Relaxed structures from a DFT study of these cases:
- Re (P63/mmc)
- pseudomorphic Re on Mo(110)

They can include metastable forms and reference structures, such as a clean host or a free molecule. Learned potentials proposed many of the starting structures, and made any amorphous part.

Whole layers (Mo8Re), relaxed in r2SCAN+rVV10 with the first 2 atoms held:
9
Lattice="2.7222 0 0 1.8148 2.5665 0 0 0 37.6" pbc="T T F"
Mo 0 0 2
Mo 0.907 1.283 4.223
Mo 1.815 2.566 6.449
Mo 0.907 1.282 8.674
Mo 1.814 2.565 10.901
Mo 0.906 1.281 13.121
Mo 1.814 2.564 15.346
Mo 0.906 1.281 17.595
Re 1.813 2.562 19.678

Whole layers (Mo8Re), relaxed in PBEsol with the first 2 atoms held:
9
Lattice="2.7103 0 0 1.8069 2.5553 0 0 0 37.4361" pbc="T T F"
Mo 0 0 1.991
Mo 0.903 1.278 4.204
Mo 0 0 6.419
Mo 0.904 1.277 8.633
Mo 1.808 2.555 10.851
Mo 0.905 1.277 13.062
Mo 1.808 2.555 15.276
Mo 0.905 1.277 17.512
Re 1.809 2.554 19.596

Whole layers (Mo8Re), relaxed in rev-vdW-DF2 with the first 2 atoms held:
9
Lattice="2.7268 0 0 1.8179 2.5708 0 0 0 37.6635" pbc="T T F"
Mo 0 0 2.003
Mo 0.909 1.285 4.23
Mo 0 0 6.458
Mo 0.909 1.286 8.685
Mo 0.001 0.001 10.916
Mo 0.91 1.286 13.14
Mo 0.001 0 15.367
Mo 0.91 1.286 17.616
Re 0.001 0.001 19.713

Whole layers (Mo8Re), relaxed in RPBE with the first 2 atoms held:
9
Lattice="2.7495 0 0 1.833 2.5923 0 0 0 37.9779" pbc="T T F"
Mo 0 0 2.02
Mo 0.917 1.296 4.265
Mo 0.001 0 6.513
Mo 0.918 1.296 8.759
Mo 0.002 0 11.009
Mo 0.919 1.295 13.252
Mo 0.003 0 15.498
Mo 0.919 1.295 17.77
Re 1.836 2.591 19.874

Whole layers (Mo8Re2), relaxed in r2SCAN+rVV10 with the first 2 atoms held:
10
Lattice="2.7222 0 0 1.8148 2.5665 0 0 0 37.6" pbc="T T F"
Mo 0 0 2
Mo 0.907 1.283 4.223
Mo 1.815 2.565 6.448
Mo 0.908 1.281 8.673
Mo 1.817 2.564 10.897
Mo 0.911 1.279 13.121
Mo 1.819 2.565 15.343
Mo 3.617 1.296 17.571
Re 2.719 0.007 19.761
Re 1.412 0.93 21.792

Whole layers (Mo8Re2), relaxed in r2SCAN+rVV10 with the first 2 atoms held:
10
Lattice="2.7222 0 0 1.8148 2.5665 0 0 0 37.6" pbc="T T F"
Mo 0 0 2
Mo 0.907 1.283 4.223
Mo 0.001 0.001 6.449
Mo 0.909 1.286 8.674
Mo 2.723 0.003 10.899
Mo 3.63 1.289 13.123
Mo 2.723 0.005 15.346
Mo 0.926 1.277 17.574
Re 0.01 0.002 19.764
Re 3.131 1.646 21.795

Whole layers (Mo8Re2), relaxed in PBEsol with the first 2 atoms held:
10
Lattice="2.7103 0 0 1.8069 2.5553 0 0 0 37.4361" pbc="T T F"
Mo 0 0 1.991
Mo 0.903 1.278 4.204
Mo 1.807 2.555 6.418
Mo 3.613 1.277 8.633
Mo 1.807 2.555 10.848
Mo 0.905 1.276 13.063
Mo 1.808 2.554 15.276
Mo 3.596 1.291 17.493
Re 2.697 0.008 19.678
Re 1.403 0.922 21.716

Whole layers (Mo8Re2), relaxed in rev-vdW-DF2 with the first 2 atoms held:
10
Lattice="2.7268 0 0 1.8179 2.5708 0 0 0 37.6635" pbc="T T F"
Mo 0 0 2.003
Mo 0.909 1.285 4.23
Mo 0 0 6.457
Mo 3.635 1.285 8.686
Mo 1.818 2.571 10.914
Mo 0.91 1.283 13.143
Mo 1.819 2.57 15.369
Mo 3.618 1.299 17.599
Re 2.713 0.009 19.797
Re 1.413 0.927 21.847

Whole layers (Mo8Re2), relaxed in RPBE with the first 2 atoms held:
10
Lattice="2.7495 0 0 1.833 2.5923 0 0 0 37.9779" pbc="T T F"
Mo 0 0 2.02
Mo 0.917 1.296 4.265
Mo 0 0 6.512
Mo 3.666 1.297 8.759
Mo 0.001 0.001 11.006
Mo 0.919 1.295 13.253
Mo 0.001 0 15.498
Mo 3.648 1.31 17.747
Re 2.737 0.008 19.962
Re 1.427 0.933 22.018

Whole layers (Mo8Re3), relaxed in r2SCAN+rVV10 with the first 2 atoms held:
11
Lattice="2.7222 0 0 1.8148 2.5665 0 0 0 37.6" pbc="T T F"
Mo 0 0 2
Mo 0.907 1.283 4.223
Mo 2.722 0.001 6.448
Mo 3.629 1.286 8.675
Mo 2.721 0.004 10.899
Mo 3.628 1.288 13.121
Mo 0.002 0.002 15.348
Mo 0.918 1.28 17.567
Re 2.715 0.008 19.759
Re 3.306 1.518 21.906
Re 1.961 2.467 23.95

Whole layers (Mo8Re3), relaxed in r2SCAN+rVV10 with the first 2 atoms held:
11
Lattice="2.7222 0 0 1.8148 2.5665 0 0 0 37.6" pbc="T T F"
Mo 0 0 2
Mo 0.907 1.283 4.223
Mo 2.723 0.002 6.448
Mo 3.63 1.288 8.675
Mo 2.724 0.006 10.899
Mo 3.632 1.291 13.121
Mo 2.721 0.011 15.348
Mo 3.619 1.302 17.566
Re 0.008 0.007 19.758
Re 1.233 1.063 21.905
Re 2.58 0.114 23.949

Whole layers (Mo8Re3), relaxed in PBEsol with the first 2 atoms held:
11
Lattice="2.7103 0 0 1.8069 2.5553 0 0 0 37.4361" pbc="T T F"
Mo 0 0 1.991
Mo 0.903 1.278 4.204
Mo 0 0 6.418
Mo 3.614 1.278 8.633
Mo 0.001 0 10.848
Mo 0.905 1.278 13.061
Mo 2.709 0.003 15.279
Mo 3.601 1.29 17.489
Re 2.7 0.01 19.673
Re 1.286 1.008 21.822
Re 2.618 0.069 23.881

Whole layers (Mo8Re3), relaxed in rev-vdW-DF2 with the first 2 atoms held:
11
Lattice="2.7268 0 0 1.8179 2.5708 0 0 0 37.6635" pbc="T T F"
Mo 0 0 2.003
Mo 0.909 1.285 4.23
Mo 1.819 2.57 6.457
Mo 0.91 1.285 8.684
Mo 1.82 2.57 10.912
Mo 0.913 1.284 13.138
Mo 0.001 0 15.369
Mo 3.625 1.294 17.591
Re 2.719 0.007 19.789
Re 1.301 1.006 21.949
Re 2.64 0.063 24.02

Whole layers (Mo8Re3), relaxed in RPBE with the first 2 atoms held:
11
Lattice="2.7495 0 0 1.833 2.5923 0 0 0 37.9779" pbc="T T F"
Mo 0 0 2.02
Mo 0.917 1.296 4.265
Mo 0.001 0 6.512
Mo 0.917 1.296 8.759
Mo 0.002 0 11.006
Mo 0.919 1.296 13.25
Mo 2.749 0.002 15.499
Mo 3.654 1.306 17.741
Re 2.743 0.007 19.954
Re 1.3 1.025 22.129
Re 2.649 0.074 24.205

Whole layers (Mo8Re), relaxed in r2SCAN+rVV10 with the first 2 atoms held:
9
Lattice="2.7222 0 0 1.8148 2.5665 0 0 0 37.6" pbc="T T F"
Mo 0 0 2
Mo 0.907 1.283 4.223
Mo 2.721 0.001 6.45
Mo 3.626 1.285 8.675
Mo 2.718 0.003 10.904
Mo 3.624 1.287 13.121
Mo 2.715 0.004 15.351
Re 3.62 1.289 17.561
Mo 2.712 0.006 19.647

Whole layers (Mo8Re), relaxed in PBEsol with the first 2 atoms held:
9
Lattice="2.7103 0 0 1.8069 2.5553 0 0 0 37.4361" pbc="T T F"
Mo 0 0 1.991
Mo 0.903 1.278 4.204
Mo 2.71 0 6.419
Mo 3.613 1.278 8.634
Mo 2.709 0 10.853
Mo 3.612 1.278 13.061
Mo 2.708 0 15.279
Re 3.612 1.278 17.483
Mo 2.708 0 19.567

Whole layers (Mo8Re), relaxed in rev-vdW-DF2 with the first 2 atoms held:
9
Lattice="2.7268 0 0 1.8179 2.5708 0 0 0 37.6635" pbc="T T F"
Mo 0 0 2.003
Mo 0.909 1.285 4.23
Mo 2.726 0 6.458
Mo 3.635 1.286 8.686
Mo 2.726 0 10.918
Mo 3.635 1.286 13.141
Mo 2.725 0 15.371
Re 3.634 1.286 17.589
Mo 2.725 0.001 19.687

Whole layers (Mo8Re), relaxed in RPBE with the first 2 atoms held:
9
Lattice="2.7495 0 0 1.833 2.5923 0 0 0 37.9779" pbc="T T F"
Mo 0 0 2.02
Mo 0.917 1.296 4.265
Mo 0.002 0 6.513
Mo 0.92 1.297 8.76
Mo 0.005 0.001 11.011
Mo 0.923 1.297 13.25
Mo 0.009 0.001 15.499
Re 0.927 1.297 17.737
Mo 0.012 0.001 19.839
